Relaxed structures: amorphous Nb0.5Zr0.5O1.64N0.41 on 4H-SiC

The learned potential PET-MAD made the insulator by melting and quenching. DFT then relaxed each cell, the stacks only partly.

A periodic stack with two interfaces, and hydrogen caps where the channel is cut (C120H24N16Nb16O60Si120Zr16), relaxed in r2SCAN:
372
Lattice="9.2284 5.328 0 -9.2284 5.328 0 0 0 43.8112" pbc="T T T"
Si -3.071 5.305 -0.002
Si 3.085 5.278 0.009
Si 6.159 5.283 0.045
Si -1.506 7.982 0.026
Si 1.541 7.988 0.097
C 0.007 1.78 0.546
C -6.156 7.098 0.542
C -3.056 1.772 0.562
C -4.617 4.415 0.607
C -1.53 4.435 0.601
C 1.528 4.434 0.616
C 4.622 4.404 0.645
C -7.708 4.457 0.623
C -3.051 7.081 0.616
C 3.087 7.072 0.626
C 0.008 7.1 0.671
C -1.534 9.747 0.669
Si -3.071 1.78 2.492
Si 0.002 1.78 2.48
Si 3.071 1.776 2.483
Si -7.697 4.447 2.517
Si -4.615 4.433 2.505
Si -1.535 4.437 2.5
Si 1.534 4.437 2.502
Si 4.615 4.429 2.52
Si -3.07 7.101 2.512
Si 0 7.1 2.537
Si 3.081 7.095 2.517
Si -1.536 9.761 2.53
C -1.538 0.888 3.142
C 1.538 0.888 3.142
C -6.152 3.552 3.142
C -3.076 3.552 3.142
C 0 3.552 3.142
C 3.076 3.552 3.142
C 6.152 3.552 3.142
C -4.614 6.216 3.142
C -1.538 6.216 3.142
C 1.538 6.216 3.142
C 4.614 6.216 3.142
C 0 8.88 3.142
Si -1.538 0.888 5.036
Si 1.538 0.888 5.036
Si -6.152 3.552 5.036
Si -3.076 3.552 5.036
Si 0 3.552 5.036
Si 3.076 3.552 5.036
Si 6.152 3.552 5.036
Si -4.614 6.216 5.036
Si -1.538 6.216 5.036
Si 1.538 6.216 5.036
Si 4.614 6.216 5.036
Si 0 8.88 5.036
C -3.076 1.776 5.666
C 0 1.776 5.666
C 3.076 1.776 5.666
C -7.69 4.44 5.666
C -4.614 4.44 5.666
C -1.538 4.44 5.666
C 1.538 4.44 5.666
C 4.614 4.44 5.666
C 7.69 4.44 5.666
C -3.076 7.104 5.666
C 0 7.104 5.666
C 3.076 7.104 5.666
Si -3.076 1.776 7.554
Si 0 1.776 7.554
Si 3.076 1.776 7.554
Si -7.69 4.44 7.554
Si -4.614 4.44 7.554
Si -1.538 4.44 7.554
Si 1.538 4.44 7.554
Si 4.614 4.44 7.554
Si 7.69 4.44 7.554
Si -3.076 7.104 7.554
Si 0 7.104 7.554
Si 3.076 7.104 7.554
C 0 0 8.178
C -4.614 2.664 8.178
C -1.538 2.664 8.178
C 1.538 2.664 8.178
C 4.614 2.664 8.178
C -6.152 5.328 8.178
C -3.076 5.328 8.178
C 0 5.328 8.178
C 3.076 5.328 8.178
C 6.152 5.328 8.178
C -1.538 7.992 8.178
C 1.538 7.992 8.178
Si 0 0 10.071
Si -4.614 2.664 10.071
Si -1.538 2.664 10.071
Si 1.538 2.664 10.071
Si 4.614 2.664 10.071
Si -6.152 5.328 10.071
Si -3.076 5.328 10.071
Si 0 5.328 10.071
Si 3.076 5.328 10.071
Si 6.152 5.328 10.071
Si -1.538 7.992 10.071
Si 1.538 7.992 10.071
C -3.076 1.776 10.702
C 0 1.776 10.702
C 3.076 1.776 10.702
C -7.69 4.44 10.702
C -4.614 4.44 10.702
C -1.538 4.44 10.702
C 1.538 4.44 10.702
C 4.614 4.44 10.702
C 7.69 4.44 10.702
C -3.076 7.104 10.702
C 0 7.104 10.702
C 3.076 7.104 10.702
H -3.076 1.776 11.772
H 0 1.776 11.772
H 3.076 1.776 11.772
H -7.69 4.44 11.772
H -4.614 4.44 11.772
H -1.538 4.44 11.772
H 1.538 4.44 11.772
H 4.614 4.44 11.772
H 7.69 4.44 11.772
H -3.076 7.104 11.772
H 0 7.104 11.772
H 3.076 7.104 11.772
H -3.076 1.776 15.632
H 0 1.776 15.632
H 3.076 1.776 15.632
H -7.69 4.44 15.632
H -4.614 4.44 15.632
H -1.538 4.44 15.632
H 1.538 4.44 15.632
H 4.614 4.44 15.632
H 7.69 4.44 15.632
H -3.076 7.104 15.632
H 0 7.104 15.632
H 3.076 7.104 15.632
C -3.076 1.776 16.702
C 0 1.776 16.702
C 3.076 1.776 16.702
C -7.69 4.44 16.702
C -4.614 4.44 16.702
C -1.538 4.44 16.702
C 1.538 4.44 16.702
C 4.614 4.44 16.702
C 7.69 4.44 16.702
C -3.076 7.104 16.702
C 0 7.104 16.702
C 3.076 7.104 16.702
Si 0 0 17.333
Si -4.614 2.664 17.333
Si -1.538 2.664 17.333
Si 1.538 2.664 17.333
Si 4.614 2.664 17.333
Si -6.152 5.328 17.333
Si -3.076 5.328 17.333
Si 0 5.328 17.333
Si 3.076 5.328 17.333
Si 6.152 5.328 17.333
Si -1.538 7.992 17.333
Si 1.538 7.992 17.333
C 0 0 19.227
C -4.614 2.664 19.227
C -1.538 2.664 19.227
C 1.538 2.664 19.227
C 4.614 2.664 19.227
C -6.152 5.328 19.227
C -3.076 5.328 19.227
C 0 5.328 19.227
C 3.076 5.328 19.227
C 6.152 5.328 19.227
C -1.538 7.992 19.227
C 1.538 7.992 19.227
Si -3.076 1.776 19.85
Si 0 1.776 19.85
Si 3.076 1.776 19.85
Si -7.69 4.44 19.85
Si -4.614 4.44 19.85
Si -1.538 4.44 19.85
Si 1.538 4.44 19.85
Si 4.614 4.44 19.85
Si 7.69 4.44 19.85
Si -3.076 7.104 19.85
Si 0 7.104 19.85
Si 3.076 7.104 19.85
C -3.076 1.776 21.738
C 0 1.776 21.738
C 3.076 1.776 21.738
C -7.69 4.44 21.738
C -4.614 4.44 21.738
C -1.538 4.44 21.738
C 1.538 4.44 21.738
C 4.614 4.44 21.738
C 7.69 4.44 21.738
C -3.076 7.104 21.738
C 0 7.104 21.738
C 3.076 7.104 21.738
Si -1.538 0.888 22.369
Si 1.538 0.888 22.369
Si -6.152 3.552 22.369
Si -3.076 3.552 22.369
Si 0 3.552 22.369
Si 3.076 3.552 22.369
Si 6.152 3.552 22.369
Si -4.614 6.216 22.369
Si -1.538 6.216 22.369
Si 1.538 6.216 22.369
Si 4.614 6.216 22.369
Si 0 8.88 22.369
C -1.538 0.888 24.262
C 1.538 0.888 24.262
C -6.152 3.552 24.262
C -3.076 3.552 24.262
C 0 3.552 24.262
C 3.076 3.552 24.262
C 6.152 3.552 24.262
C -4.614 6.216 24.262
C -1.538 6.216 24.262
C 1.538 6.216 24.262
C 4.614 6.216 24.262
C 0 8.88 24.262
Si -3.08 1.779 24.885
Si 0.01 1.775 24.897
Si 3.078 1.781 24.9
Si -7.693 4.441 24.896
Si -4.612 4.436 24.888
Si -1.539 4.439 24.884
Si 1.541 4.444 24.906
Si 4.611 4.441 24.9
Si 7.686 4.438 24.892
Si -3.08 7.104 24.903
Si -0.002 7.105 24.913
Si 3.068 7.104 24.91
C -3.087 1.788 26.775
C 0.027 1.777 26.796
C 3.083 1.796 26.795
C -4.617 4.439 26.773
C -1.544 4.44 26.756
C 7.673 4.444 26.782
C -7.696 4.457 26.78
C 1.547 4.46 26.801
C 4.608 4.454 26.795
C -3.091 7.109 26.812
C -0.014 7.115 26.825
C 3.056 7.116 26.819
Si -4.629 2.672 27.403
Si -1.522 2.653 27.368
Si 1.561 2.691 27.443
Si 4.606 2.683 27.441
Si -6.149 5.347 27.383
Si -3.087 5.323 27.39
Si -0.004 5.324 27.428
Si 9.221 5.324 27.395
Si 6.14 5.35 27.384
Si -1.56 7.996 27.43
Si 3.077 5.345 27.453
Si 1.514 8.024 27.466
O -3.031 5.24 29.049
O -6.071 5.304 28.996
O 9.078 5.268 29.046
N -1.501 2.599 29.089
O 1.689 2.813 29.073
O 4.639 2.784 29.102
N -0.124 5.196 29.138
O 3.168 5.331 29.118
O 6.118 5.436 29.052
O 4.51 7.965 29.07
O -1.641 8.056 29.092
N 1.404 8.198 29.191
Nb -1.532 4.383 29.911
Nb -1.43 0.963 30.357
Zr -6.063 3.888 30.362
Nb 0.111 8.784 30.446
Zr 2.668 3.767 30.511
Nb 4.695 6.414 30.527
Nb -3.152 8.675 30.451
N 7.564 4.442 31.093
N 4.657 4.551 31.269
N -2.917 1.711 31.379
O 3.399 7.326 31.396
N 1.339 9.867 31.436
O -0.197 1.648 31.641
O -0.137 7.175 31.623
O 2.635 2.105 31.749
O -1.226 4.43 31.827
O -4.974 4.643 31.825
O 1.525 4.81 31.914
O -3.278 7.741 32.014
Nb -7.631 6.164 32.587
Nb 0.093 5.698 32.719
Zr -1.461 2.38 33.215
Zr 5.516 4.017 33.384
O 6.922 5.787 33.741
O -2.969 3.622 33.798
Zr -4.946 4.384 33.765
O 4.104 5.28 33.876
O 0.498 1.679 34.008
O -6.634 5.467 33.952
O -1.415 6.417 34.119
O -0.317 4.107 34.167
O 1.072 6.663 34.233
O -0.132 9.444 34.42
O 4.361 2.749 34.542
Zr 2.897 6.143 35.041
N 3.732 8.096 35.029
O -4.024 5.666 35.074
Zr -2.132 4.816 35.202
N -2.556 8.906 35.318
Nb 7.759 5.137 35.355
Zr -0.48 7.724 35.407
O -1.348 2.161 35.527
Zr 0.669 2.935 35.731
Nb -4.113 7.543 36.125
O 1.828 4.661 36.242
O 2.345 2.054 36.438
O -3.168 3.625 36.75
O -2.195 6.622 36.673
O -0.336 9.488 36.837
O -0.798 4.358 36.864
Nb 4.2 8.215 36.858
O 6.897 5.908 37.132
N 3.692 6.365 37.073
O 4.765 3.698 37.281
N 0.396 6.911 37.383
O -6.456 3.83 37.482
O 0.072 2.094 37.617
Nb -1.773 2.472 37.636
O -4.935 6.464 37.641
Zr 2.058 5.499 38.1
Nb -1.111 5.848 38.14
Nb 2.558 1.687 38.284
Zr 0.884 9.056 38.289
Zr 5.376 5.283 38.403
O 5.551 7.449 38.7
O -7.609 5.587 38.953
O 1.881 3.53 39.225
N -1.517 3.734 39.343
O 3.627 5.418 39.495
O -2.294 6.484 39.487
O 0.431 5.687 39.596
O 2.028 7.834 39.755
O 7.29 6.205 39.905
N -0.5 8.753 39.894
O 5.738 3.977 39.981
O -4.536 4.352 40.034
O -5.571 7.241 39.972
Zr -2.991 2.822 40.519
Zr -3.924 6.249 40.616
Zr 3.694 3.833 40.771
Zr 0.149 3.881 40.783
Nb 7.575 4.641 40.905
Nb 0.286 7.271 41.027
Nb 3.149 8.819 41.088
O -1.467 2.834 42.045
O 1.485 2.872 42.045
N 4.516 7.913 42.007
O -6.159 5.127 42.137
O 8.946 5.273 42.149
N 0.004 5.506 42.06
O -4.481 7.86 42.147
O 3.161 5.097 42.205
O 6.205 5.159 42.244
O -3.109 5.293 42.168
O -1.343 8.015 42.175
N 1.586 8.062 42.191
Si -1.518 2.684 43.733
Si 1.535 2.692 43.707
Si -6.16 5.3 43.801
Si 9.185 5.317 43.781
Si 0.004 5.355 43.789
Si -4.573 7.958 43.798
Si 4.608 7.951 43.775

A periodic stack with two interfaces, and hydrogen caps where the channel is cut (C120H24N16Nb16O60Si120Zr16), relaxed in r2SCAN:
372
Lattice="9.2284 5.328 0 -9.2284 5.328 0 0 0 46.3248" pbc="T T T"
Si 1.527 2.649 0.001
Si -1.52 2.653 0.012
Si -6.13 5.307 0.027
Si -3.043 5.337 0.048
Si 3.103 5.292 0.006
Si -0.006 0.006 0.087
Si -1.549 8.01 0.11
C 3.07 7.101 0.519
C -3.061 1.775 0.642
C -4.594 4.444 0.633
C -1.521 4.427 0.628
C 1.549 4.432 0.615
C 4.638 4.428 0.612
C -6.136 7.104 0.57
C 0.01 7.107 0.59
C 1.548 9.748 0.586
C 0.012 1.781 0.661
C 7.689 4.454 0.674
C -3.074 7.102 0.68
Si 0.001 1.779 2.532
Si 3.08 1.778 2.498
Si -4.609 4.438 2.517
Si -1.535 4.435 2.516
Si 1.54 4.437 2.51
Si 4.622 4.437 2.506
Si 7.685 4.446 2.537
Si -3.08 7.104 2.539
Si 0.009 7.105 2.497
Si 3.071 7.104 2.47
Si 6.156 7.101 2.514
Si 1.541 9.755 2.498
C -1.538 0.888 3.142
C 1.538 0.888 3.142
C -6.152 3.552 3.142
C -3.076 3.552 3.142
C 0 3.552 3.142
C 3.076 3.552 3.142
C 6.152 3.552 3.142
C -4.614 6.216 3.142
C -1.538 6.216 3.142
C 1.538 6.216 3.142
C 4.614 6.216 3.142
C 0 8.88 3.142
Si -1.538 0.888 5.036
Si 1.538 0.888 5.036
Si -6.152 3.552 5.036
Si -3.076 3.552 5.036
Si 0 3.552 5.036
Si 3.076 3.552 5.036
Si 6.152 3.552 5.036
Si -4.614 6.216 5.036
Si -1.538 6.216 5.036
Si 1.538 6.216 5.036
Si 4.614 6.216 5.036
Si 0 8.88 5.036
C -3.076 1.776 5.666
C 0 1.776 5.666
C 3.076 1.776 5.666
C -7.69 4.44 5.666
C -4.614 4.44 5.666
C -1.538 4.44 5.666
C 1.538 4.44 5.666
C 4.614 4.44 5.666
C 7.69 4.44 5.666
C -3.076 7.104 5.666
C 0 7.104 5.666
C 3.076 7.104 5.666
Si -3.076 1.776 7.554
Si 0 1.776 7.554
Si 3.076 1.776 7.554
Si -7.69 4.44 7.554
Si -4.614 4.44 7.554
Si -1.538 4.44 7.554
Si 1.538 4.44 7.554
Si 4.614 4.44 7.554
Si 7.69 4.44 7.554
Si -3.076 7.104 7.554
Si 0 7.104 7.554
Si 3.076 7.104 7.554
C 0 0 8.178
C -4.614 2.664 8.178
C -1.538 2.664 8.178
C 1.538 2.664 8.178
C 4.614 2.664 8.178
C -6.152 5.328 8.178
C -3.076 5.328 8.178
C 0 5.328 8.178
C 3.076 5.328 8.178
C 6.152 5.328 8.178
C -1.538 7.992 8.178
C 1.538 7.992 8.178
Si 0 0 10.071
Si -4.614 2.664 10.071
Si -1.538 2.664 10.071
Si 1.538 2.664 10.071
Si 4.614 2.664 10.071
Si -6.152 5.328 10.071
Si -3.076 5.328 10.071
Si 0 5.328 10.071
Si 3.076 5.328 10.071
Si 6.152 5.328 10.071
Si -1.538 7.992 10.071
Si 1.538 7.992 10.071
C -3.076 1.776 10.702
C 0 1.776 10.702
C 3.076 1.776 10.702
C -7.69 4.44 10.702
C -4.614 4.44 10.702
C -1.538 4.44 10.702
C 1.538 4.44 10.702
C 4.614 4.44 10.702
C 7.69 4.44 10.702
C -3.076 7.104 10.702
C 0 7.104 10.702
C 3.076 7.104 10.702
H -3.076 1.776 11.772
H 0 1.776 11.772
H 3.076 1.776 11.772
H -7.69 4.44 11.772
H -4.614 4.44 11.772
H -1.538 4.44 11.772
H 1.538 4.44 11.772
H 4.614 4.44 11.772
H 7.69 4.44 11.772
H -3.076 7.104 11.772
H 0 7.104 11.772
H 3.076 7.104 11.772
H -3.076 1.776 15.632
H 0 1.776 15.632
H 3.076 1.776 15.632
H -7.69 4.44 15.632
H -4.614 4.44 15.632
H -1.538 4.44 15.632
H 1.538 4.44 15.632
H 4.614 4.44 15.632
H 7.69 4.44 15.632
H -3.076 7.104 15.632
H 0 7.104 15.632
H 3.076 7.104 15.632
C -3.076 1.776 16.702
C 0 1.776 16.702
C 3.076 1.776 16.702
C -7.69 4.44 16.702
C -4.614 4.44 16.702
C -1.538 4.44 16.702
C 1.538 4.44 16.702
C 4.614 4.44 16.702
C 7.69 4.44 16.702
C -3.076 7.104 16.702
C 0 7.104 16.702
C 3.076 7.104 16.702
Si 0 0 17.333
Si -4.614 2.664 17.333
Si -1.538 2.664 17.333
Si 1.538 2.664 17.333
Si 4.614 2.664 17.333
Si -6.152 5.328 17.333
Si -3.076 5.328 17.333
Si 0 5.328 17.333
Si 3.076 5.328 17.333
Si 6.152 5.328 17.333
Si -1.538 7.992 17.333
Si 1.538 7.992 17.333
C 0 0 19.227
C -4.614 2.664 19.227
C -1.538 2.664 19.227
C 1.538 2.664 19.227
C 4.614 2.664 19.227
C -6.152 5.328 19.227
C -3.076 5.328 19.227
C 0 5.328 19.227
C 3.076 5.328 19.227
C 6.152 5.328 19.227
C -1.538 7.992 19.227
C 1.538 7.992 19.227
Si -3.076 1.776 19.85
Si 0 1.776 19.85
Si 3.076 1.776 19.85
Si -7.69 4.44 19.85
Si -4.614 4.44 19.85
Si -1.538 4.44 19.85
Si 1.538 4.44 19.85
Si 4.614 4.44 19.85
Si 7.69 4.44 19.85
Si -3.076 7.104 19.85
Si 0 7.104 19.85
Si 3.076 7.104 19.85
C -3.076 1.776 21.738
C 0 1.776 21.738
C 3.076 1.776 21.738
C -7.69 4.44 21.738
C -4.614 4.44 21.738
C -1.538 4.44 21.738
C 1.538 4.44 21.738
C 4.614 4.44 21.738
C 7.69 4.44 21.738
C -3.076 7.104 21.738
C 0 7.104 21.738
C 3.076 7.104 21.738
Si -1.538 0.888 22.369
Si 1.538 0.888 22.369
Si -6.152 3.552 22.369
Si -3.076 3.552 22.369
Si 0 3.552 22.369
Si 3.076 3.552 22.369
Si 6.152 3.552 22.369
Si -4.614 6.216 22.369
Si -1.538 6.216 22.369
Si 1.538 6.216 22.369
Si 4.614 6.216 22.369
Si 0 8.88 22.369
C -1.538 0.888 24.262
C 1.538 0.888 24.262
C -6.152 3.552 24.262
C -3.076 3.552 24.262
C 0 3.552 24.262
C 3.076 3.552 24.262
C 6.152 3.552 24.262
C -4.614 6.216 24.262
C -1.538 6.216 24.262
C 1.538 6.216 24.262
C 4.614 6.216 24.262
C 0 8.88 24.262
Si 0 1.774 24.882
Si 3.075 1.779 24.896
Si -4.614 4.434 24.891
Si -1.544 4.432 24.876
Si 1.532 4.442 24.88
Si 4.611 4.437 24.874
Si -3.074 7.106 24.924
Si -0.002 7.109 24.905
Si 3.078 7.106 24.89
Si 6.147 7.103 24.905
Si -1.536 9.767 24.904
Si 1.531 9.765 24.887
C -1.569 4.418 26.748
C 4.589 4.428 26.744
C -0.003 1.776 26.765
C 3.066 1.784 26.795
C -4.625 4.433 26.77
C 7.685 4.446 26.809
C 1.509 4.455 26.769
C -0.011 7.118 26.804
C 3.076 7.105 26.773
C 6.133 7.095 26.813
C 1.516 9.765 26.76
C -3.077 7.112 26.866
Si 3.067 5.333 27.331
Si 0.007 0.008 27.394
Si -1.539 2.647 27.406
Si 1.524 2.674 27.394
Si 4.588 2.676 27.436
Si -6.169 5.321 27.367
Si -3.095 5.304 27.393
Si -0.073 5.339 27.361
Si 6.112 5.291 27.394
Si 1.547 7.996 27.433
Si -1.517 8.016 27.496
Si 4.59 7.995 27.455
O -6.177 5.248 28.968
O -3.017 5.157 29.036
O 2.995 5.236 29.007
O 1.685 8.04 29.041
O 0.053 0.134 29.074
N 1.417 2.749 29.136
O 4.513 2.852 29.073
N 5.977 5.202 29.117
N -0.209 5.269 29.09
O 4.573 8.002 29.11
O -1.385 8.14 29.128
N -1.508 2.549 29.161
Nb 1.353 4.741 29.95
Nb 6.383 6.766 30.154
Nb 0.26 1.708 30.254
Zr -6.26 3.773 30.291
Nb -1.903 4.496 30.414
Nb 4.61 4.142 30.491
Zr -1.108 9.134 30.83
O -0.043 3.658 31.166
O -3.117 3.169 31.284
O 2.914 3.94 31.34
N 7.729 6.007 31.341
O 4.815 6.064 31.268
O 0.921 9.267 31.311
O -5.869 5.321 31.532
O 1.224 5.924 31.498
O -3.237 8.763 31.472
O -2.09 5.753 31.645
O 0.954 1.439 32.004
O -0.851 7.848 32.424
N 2.99 8.177 32.419
Nb 1.187 7.55 32.747
Zr 4.844 7.327 32.884
Zr 1.29 4.264 33.019
Zr -7.045 5.19 33.054
Zr -0.983 1.396 33.357
Zr -2.613 6.848 33.5
O -0.368 3.427 33.853
O -3.38 5.055 33.88
O 4.484 5.65 33.945
N -2.71 2.265 34.021
O 2.493 3.17 34
N 1.342 6.121 34.113
O 1.054 8.939 34.132
N 7.452 4.847 34.434
O 0.594 0.718 34.48
O -5.924 5.754 34.552
N -3.785 8.141 34.752
Zr -2.059 4.011 34.927
N -1.358 6.147 34.935
Nb 5.458 4.697 35.205
Zr 3.471 2.213 35.356
Nb -0.252 9.878 35.422
Nb 0.281 6.403 35.743
O 3.811 4.342 36.326
O -0.147 8.185 36.402
O 0.377 4.681 36.538
O -2.348 3.134 36.824
O 6.141 5.626 36.784
O -0.54 0.371 36.973
N 2.19 2.304 37.026
Zr 2.156 4.317 37.46
O 1.785 6.577 37.61
Nb -2.053 1.595 37.785
O -7.534 4.367 37.957
Zr 1.154 1.033 38.148
O -0.474 2.047 38.776
Nb 1.881 8.057 38.77
O 6.095 6.807 39.358
O 3.606 8.078 39.367
O 2.183 4.206 39.486
O 2.16 1.326 39.877
O 0.989 7.976 40.407
Zr 4.894 7.401 40.782
Nb 2.1 2.922 40.858
O -3.211 3.088 41.972
N 0.612 3.163 42.021
O 3.095 8.757 42.099
N 3.283 3.711 42.229
O -4.108 5.87 42.32
O 4.887 6.058 42.304
O 1.687 6.169 42.356
O -6.849 6.4 42.37
Nb 1.115 7.936 42.446
O -1.393 0.888 42.543
O -3.095 8.79 42.532
O -0.795 7.588 42.585
O 0.558 9.867 42.561
Nb -5.677 5.077 42.883
Zr 0.461 1.357 43.183
Nb 4.608 4.38 43.343
Zr 1.412 4.501 43.435
Zr -2.693 6.894 43.4
Zr -1.364 9.666 43.352
Nb -3.051 1.989 43.596
N 6.178 5.377 44.55
O 1.419 8.001 44.495
N -4.369 2.723 44.606
O -4.406 7.995 44.627
O -1.481 2.559 44.676
O 1.406 2.644 44.664
O 3.15 5.04 44.663
O -6.067 5.234 44.705
O 0.057 5.267 44.686
O -0.107 0.062 44.784
O -2.923 5.493 44.751
O -1.682 8.122 44.809
Si 1.518 7.988 46.147
Si -4.583 2.675 46.296
Si -0.001 5.324 46.317
Si 6.169 5.343 46.286
Si -4.569 7.981 46.295
